Relaxed structures: Fm-3m MgO(100) on F-43m ZnSe(110)

8 cells of MgO(100) on 3 of ZnSe(110), with [011] along [001]; the film is strained by +1.2% and −4.6% in the plane and +1.1% along its normal. The learned potential PET-MAD placed the film on the substrate, for up to three pairs of terminations. DFT then relaxed up to 6 Å on each side of the interface, with the rest of the substrate held and the rest of the film rigid, and the same atoms of each slab alone.

The strained slab of Fm-3m MgO(100) alone (72 Mg and 72 O atoms), relaxed in r2SCAN+rVV10:
144
Lattice="0 5.6447 0 -11.9743 0 0 0 0 30.24" pbc="T T F"
O -10.464 0.069 6.62
O -7.471 0.069 6.62
O -4.477 0.069 6.62
O -1.484 0.069 6.62
O -10.465 2.892 6.62
O -7.471 2.892 6.62
O -4.477 2.892 6.62
O -1.484 2.892 6.62
Mg -11.961 1.481 6.659
Mg -8.968 1.481 6.659
Mg -5.974 1.481 6.659
Mg -2.981 1.481 6.659
Mg -11.961 4.303 6.659
Mg -8.968 4.303 6.659
Mg -5.974 4.303 6.659
Mg -2.981 4.303 6.659
Mg -10.464 0.069 8.76
Mg -7.471 0.069 8.76
Mg -4.477 0.069 8.76
Mg -1.484 0.069 8.76
O -11.961 1.481 8.766
O -8.968 1.481 8.766
O -5.974 1.481 8.766
O -2.981 1.481 8.766
Mg -10.464 2.892 8.76
Mg -7.471 2.892 8.76
Mg -4.477 2.892 8.76
Mg -1.484 2.892 8.76
O -11.961 4.303 8.766
O -8.968 4.303 8.766
O -5.974 4.303 8.766
O -2.981 4.303 8.766
O -10.464 0.069 10.884
O -7.471 0.069 10.884
O -4.477 0.069 10.884
O -1.484 0.069 10.884
Mg -11.961 1.481 10.885
Mg -8.968 1.481 10.885
Mg -5.974 1.481 10.885
Mg -2.981 1.481 10.885
O -10.464 2.892 10.884
O -7.471 2.892 10.884
O -4.477 2.892 10.884
O -1.484 2.892 10.884
Mg -11.961 4.303 10.885
Mg -8.968 4.303 10.885
Mg -5.974 4.303 10.885
Mg -2.981 4.303 10.885
Mg -10.464 0.069 13.005
Mg -7.471 0.069 13.005
Mg -4.477 0.069 13.005
Mg -1.484 0.069 13.005
O -11.961 1.48 13.005
O -8.967 1.48 13.005
O -5.974 1.48 13.005
O -2.98 1.48 13.005
Mg -10.464 2.892 13.005
Mg -7.471 2.892 13.005
Mg -4.477 2.892 13.005
Mg -1.484 2.892 13.005
O -11.961 4.303 13.005
O -8.967 4.303 13.005
O -5.974 4.303 13.005
O -2.98 4.303 13.005
O -10.464 0.069 15.12
O -7.471 0.069 15.12
O -4.477 0.069 15.12
O -1.484 0.069 15.12
Mg -11.961 1.48 15.12
Mg -8.967 1.48 15.12
Mg -5.974 1.48 15.12
Mg -2.98 1.48 15.12
O -10.464 2.892 15.12
O -7.471 2.892 15.12
O -4.477 2.892 15.12
O -1.484 2.892 15.12
Mg -11.961 4.303 15.12
Mg -8.967 4.303 15.12
Mg -5.974 4.303 15.12
Mg -2.98 4.303 15.12
Mg -10.464 0.069 17.235
Mg -7.471 0.069 17.235
Mg -4.477 0.069 17.235
Mg -1.484 0.069 17.235
O -11.961 1.48 17.235
O -8.967 1.48 17.235
O -5.974 1.48 17.235
O -2.98 1.48 17.235
Mg -10.464 2.892 17.235
Mg -7.471 2.892 17.235
Mg -4.477 2.892 17.235
Mg -1.484 2.892 17.235
O -11.961 4.303 17.235
O -8.967 4.303 17.235
O -5.974 4.303 17.235
O -2.98 4.303 17.235
O -10.466 0.069 19.334
O -7.472 0.069 19.334
O -4.479 0.069 19.334
O -1.485 0.069 19.334
O -10.466 2.892 19.334
O -7.472 2.892 19.334
O -4.479 2.892 19.334
O -1.485 2.892 19.334
Mg -11.963 1.48 19.353
Mg -8.969 1.48 19.353
Mg -5.976 1.48 19.353
Mg -2.982 1.48 19.353
Mg -11.963 4.303 19.353
Mg -8.969 4.303 19.353
Mg -5.976 4.303 19.353
Mg -2.982 4.303 19.353
O -11.963 1.48 21.445
O -8.97 1.48 21.445
O -5.976 1.48 21.445
O -2.983 1.48 21.445
O -11.963 4.303 21.445
O -8.97 4.303 21.445
O -5.976 4.303 21.445
O -2.983 4.303 21.445
Mg -10.467 0.069 21.463
Mg -7.473 0.069 21.463
Mg -4.48 0.069 21.463
Mg -1.486 0.069 21.463
Mg -10.467 2.892 21.463
Mg -7.473 2.892 21.463
Mg -4.48 2.892 21.463
Mg -1.486 2.892 21.463
O -10.466 0.07 23.582
O -7.473 0.07 23.582
O -4.479 0.07 23.582
O -1.486 0.07 23.582
Mg -11.964 1.481 23.57
Mg -8.97 1.481 23.57
Mg -5.977 1.481 23.57
Mg -2.983 1.481 23.57
O -10.466 2.892 23.582
O -7.473 2.892 23.582
O -4.479 2.892 23.582
O -1.486 2.892 23.582
Mg -11.964 4.303 23.57
Mg -8.97 4.303 23.57
Mg -5.977 4.303 23.57
Mg -2.983 4.303 23.57
